Relaxed structures: P21/m Y2S3(10-1) on Cmc21 Rb2S3(110)

2 cells of Y2S3(10-1) on 3 of Rb2S3(110), with [010] along [001]; the film is strained by +1.2% and −4.9% in the plane and +1.2% along its normal. The learned potential PET-MAD placed the film on the substrate, for up to three pairs of terminations. DFT then relaxed up to 6 Å on each side of the interface, with the rest of the substrate held and the rest of the film rigid, and the same atoms of each slab alone.

The interface (36 Rb, 126 S and 48 Y atoms), relaxed in r2SCAN+rVV10:
210
Lattice="0 7.6384 0 -19.1627 0 0 0 0 51.84" pbc="T T F"
Rb -18.417 0.175 6.609
Rb -12.03 0.175 6.609
Rb -5.642 0.175 6.609
S -15.215 0.984 6.575
S -8.827 0.984 6.575
S -2.44 0.984 6.575
S -16.32 2.272 7.77
S -9.932 2.272 7.77
S -3.544 2.272 7.77
Rb -15.512 5.792 8.396
Rb -9.125 5.792 8.396
Rb -2.737 5.792 8.396
S -18.693 5.084 8.634
S -12.306 5.084 8.634
S -5.918 5.084 8.634
S -16.92 1.218 9.471
S -10.532 1.218 9.471
S -4.144 1.218 9.471
Rb -13.709 2.099 9.609
Rb -7.321 2.099 9.609
Rb -0.934 2.099 9.609
S -12.883 6.232 10.283
S -6.495 6.232 10.283
S -0.108 6.232 10.283
S -14.236 5.061 11.368
S -7.848 5.061 11.368
S -1.461 5.061 11.368
Rb -17.432 3.839 11.64
Rb -11.044 3.839 11.64
Rb -4.657 3.839 11.64
Rb -16.229 0.02 12.506
Rb -9.841 0.02 12.506
Rb -3.453 0.02 12.506
S -13.011 1.253 12.764
S -6.624 1.253 12.764
S -0.236 1.253 12.764
S -14.355 2.417 13.855
S -7.967 2.417 13.855
S -1.579 2.417 13.855
Rb -13.503 5.951 14.468
Rb -7.115 5.951 14.468
Rb -0.728 5.951 14.468
S -16.67 5.072 14.728
S -10.283 5.072 14.728
S -3.895 5.072 14.728
S -14.962 1.253 15.475
S -8.575 1.253 15.475
S -2.187 1.253 15.475
Rb -18.13 2.132 15.735
Rb -11.742 2.132 15.735
Rb -5.355 2.132 15.735
S -17.278 6.236 16.348
S -10.891 6.236 16.348
S -4.503 6.236 16.348
S -18.622 5.072 17.439
S -12.234 5.072 17.439
S -5.846 5.072 17.439
Rb -15.404 3.839 17.697
Rb -9.017 3.839 17.697
Rb -2.629 3.839 17.697
Rb -14.147 0.029 18.536
Rb -7.906 0.019 18.548
Rb -1.336 0.045 18.51
S -10.896 1.224 18.844
S -4.543 1.216 18.834
S -17.372 1.285 18.887
S -12.3 2.388 19.876
S -5.925 2.316 19.961
S -18.73 2.413 20.001
Rb -5.229 5.946 20.494
S -14.861 4.984 20.554
Rb -17.835 6.052 20.606
S -2.012 5.045 20.712
S -8.668 5.169 20.772
Rb -11.796 5.763 20.793
S -12.973 1.19 21.436
S -6.476 1.125 21.586
S -0.096 1.263 21.661
Rb -3.207 1.964 21.697
Rb -9.88 1.885 22.043
Rb -15.984 2.088 22.006
S -15.037 6.11 22.3
S -2.496 6.045 22.425
S -9.084 6.126 22.594
Rb -6.869 4.005 22.989
Rb -0.063 4.26 23.42
S -3.871 4.776 23.56
S -16.144 5.016 23.67
S -9.84 4.725 23.97
Rb -13.4 4.947 25.376
S -6.822 6.653 25.608
Y -4.157 6.525 25.715
S -6.704 2.736 25.803
S -1.31 2.713 25.785
Y -4.025 2.86 25.772
S -1.342 6.534 25.753
Y -8.449 4.719 26.583
Y -8.207 0.869 27.021
S -10.231 2.748 27.069
S -10.213 6.679 27.232
S -3.908 0.855 27.371
S -3.962 4.702 27.484
Y -1.12 0.794 27.609
Y -1.12 4.657 27.646
S -14.7 2.752 28.342
S -14.694 6.543 28.354
Y -12.115 2.715 29.017
Y -12.126 6.569 29.093
S -6.909 4.642 29.182
S -6.729 0.819 29.264
S -1.952 2.731 29.379
S -1.952 6.551 29.395
S -18.188 0.82 29.49
S -18.182 4.642 29.492
Y -15.524 0.83 30.101
Y -3.85 0.823 30.135
Y -15.512 4.643 30.127
Y -3.854 4.636 30.195
S -12.841 4.616 30.649
S -12.865 0.846 30.669
S -10.043 2.725 30.79
S -10.046 6.556 30.829
Y -7.376 2.755 30.974
Y -7.374 6.523 30.976
Y -18.987 2.729 31.293
Y -18.981 6.551 31.299
S -4.782 2.718 31.76
S -4.78 6.557 31.758
S -1.794 0.818 32.048
S -1.794 4.637 32.048
S -16.203 2.738 32.072
S -16.203 6.557 32.072
Y -10.868 0.827 32.489
Y -10.868 4.646 32.489
S -7.936 0.815 32.904
S -7.936 4.634 32.904
S -13.345 0.805 33.824
Y -2.786 2.721 33.791
S -13.345 4.624 33.824
Y -2.786 6.541 33.791
S -18.957 2.732 34.065
S -18.957 6.551 34.065
Y -15.027 2.711 34.561
S -10.577 2.732 34.609
Y -15.027 6.53 34.561
S -10.577 6.551 34.609
Y -7.834 2.714 34.909
Y -7.834 6.533 34.909
S -5.213 2.734 35.086
S -5.213 6.553 35.086
S -2.5 0.81 35.683
S -2.5 4.629 35.683
Y -19.041 0.827 35.859
Y -19.041 4.646 35.859
S -16.298 0.806 36.16
Y -11.847 0.831 36.208
S -16.298 4.626 36.16
Y -11.847 4.65 36.208
S -7.919 0.809 36.705
S -7.919 4.628 36.705
S -13.532 2.739 36.94
S -13.532 6.558 36.94
Y -4.925 0.822 36.979
Y -4.925 4.641 36.979
S -18.943 2.726 37.863
S -18.943 6.545 37.863
Y -16.008 2.716 38.28
Y -16.008 6.535 38.28
S -10.677 0.805 38.697
S -5.917 2.726 38.72
S -10.677 4.624 38.697
S -5.917 6.545 38.72
S -3.024 0.817 39.09
S -3.024 4.636 39.09
Y -7.92 0.816 39.499
Y -7.92 4.635 39.499
Y -0.372 0.816 39.767
Y -0.372 4.635 39.767
S -16.871 0.805 39.943
S -16.871 4.625 39.943
S -14.095 2.709 40.157
S -14.095 6.529 40.157
Y -3.942 2.728 40.631
Y -3.942 6.547 40.631
Y -11.401 2.715 40.652
Y -11.401 6.535 40.652
S -8.705 2.725 41.298
S -8.705 6.545 41.298
S -5.824 0.82 41.467
S -1.006 2.726 41.51
S -5.824 4.639 41.467
S -1.006 6.545 41.51
Y -14.796 0.801 41.783
Y -14.796 4.62 41.783
S -12.205 0.805 42.358
S -12.205 4.625 42.358
Y -6.616 2.732 43.25
Y -6.616 6.551 43.25
S -3.776 2.738 43.352
S -3.776 6.557 43.352
S -16.932 0.829 43.516
S -16.932 4.648 43.516
Y -18.784 2.736 43.845
Y -18.784 6.555 43.845
Y -3.614 0.828 44.978
Y -3.614 4.647 44.978
S -6.295 0.822 45.13
S -6.295 4.641 45.13
S -1.011 0.823 45.25
S -1.011 4.642 45.25

The strained slab of P21/m Y2S3(10-1) alone (72 S and 48 Y atoms), relaxed in r2SCAN+rVV10:
120
Lattice="0 7.6384 0 -19.1627 0 0 0 0 33.6" pbc="T T F"
S -6.739 2.699 6.948
S -6.74 6.518 6.948
S -1.464 2.719 7.104
S -1.468 6.538 7.104
Y -4.136 2.721 7.249
Y -4.139 6.54 7.257
Y -8.134 0.789 8.335
Y -8.134 4.608 8.335
S -9.993 2.697 8.662
S -9.993 6.516 8.662
S -3.982 0.814 8.887
S -3.982 4.627 8.887
Y -1.141 0.81 8.981
Y -1.141 4.629 8.981
S -14.71 2.728 9.808
S -14.71 6.547 9.808
Y -12.119 2.728 10.4
Y -12.119 6.547 10.4
S -6.751 0.805 10.677
S -6.752 4.624 10.677
S -1.956 2.719 10.765
S -1.957 6.538 10.764
S -18.202 0.811 10.882
S -18.202 4.631 10.881
Y -15.502 0.818 11.524
Y -15.502 4.637 11.523
Y -3.835 0.808 11.621
Y -3.835 4.627 11.622
S -12.818 0.82 12.031
S -12.818 4.639 12.031
S -10.049 2.727 12.226
S -10.049 6.546 12.227
Y -7.398 2.715 12.413
Y -7.398 6.534 12.412
Y -18.97 2.721 12.692
Y -18.971 6.54 12.692
S -4.789 2.717 13.192
S -4.789 6.536 13.192
S -1.8 0.809 13.462
S -16.209 2.729 13.486
S -1.8 4.628 13.462
S -16.209 6.548 13.486
Y -10.873 0.818 13.903
Y -10.873 4.637 13.903
S -7.941 0.806 14.319
S -7.941 4.625 14.319
S -13.351 0.796 15.239
Y -2.792 2.713 15.205
S -13.351 4.615 15.239
Y -2.792 6.532 15.205
S -18.963 2.723 15.479
S -18.963 6.542 15.479
Y -15.032 2.702 15.975
S -10.583 2.723 16.023
Y -15.032 6.521 15.975
S -10.583 6.542 16.023
Y -7.839 2.705 16.323
Y -7.839 6.524 16.323
S -5.218 2.725 16.5
S -5.218 6.544 16.5
S -2.505 0.801 17.097
S -2.505 4.62 17.097
Y -19.046 0.818 17.273
Y -19.046 4.637 17.273
S -16.303 0.797 17.574
Y -11.852 0.822 17.622
S -16.303 4.617 17.574
Y -11.852 4.641 17.622
S -7.925 0.8 18.119
S -7.925 4.62 18.119
Y -4.931 0.813 18.394
S -13.538 2.73 18.355
Y -4.931 4.632 18.394
S -13.538 6.549 18.355
S -18.949 2.717 19.277
S -18.949 6.536 19.277
Y -16.013 2.707 19.694
Y -16.013 6.526 19.694
S -10.682 0.796 20.112
S -5.922 2.717 20.134
S -10.682 4.615 20.112
S -5.922 6.536 20.134
S -3.03 0.808 20.505
S -3.03 4.627 20.505
Y -7.926 0.807 20.913
Y -7.926 4.626 20.913
Y -0.377 0.807 21.181
Y -0.377 4.626 21.181
S -16.876 0.796 21.357
S -16.876 4.616 21.357
S -14.1 2.701 21.571
S -14.1 6.52 21.571
Y -3.947 2.719 22.045
Y -3.947 6.538 22.045
Y -11.407 2.707 22.066
Y -11.407 6.526 22.066
S -8.71 2.716 22.712
S -8.71 6.536 22.712
S -5.829 0.811 22.881
S -1.012 2.717 22.924
S -5.829 4.63 22.881
S -1.012 6.537 22.924
Y -14.802 0.792 23.198
Y -14.802 4.611 23.198
S -12.21 0.796 23.772
S -12.21 4.616 23.772
Y -6.622 2.723 24.664
Y -6.622 6.542 24.664
S -3.782 2.729 24.766
S -3.782 6.548 24.766
S -16.938 0.82 24.93
S -16.938 4.639 24.93
Y -18.789 2.727 25.259
Y -18.789 6.546 25.259
Y -3.62 0.819 26.392
Y -3.62 4.639 26.392
S -6.301 0.813 26.544
S -6.301 4.632 26.544
S -1.017 0.814 26.664
S -1.017 4.633 26.664
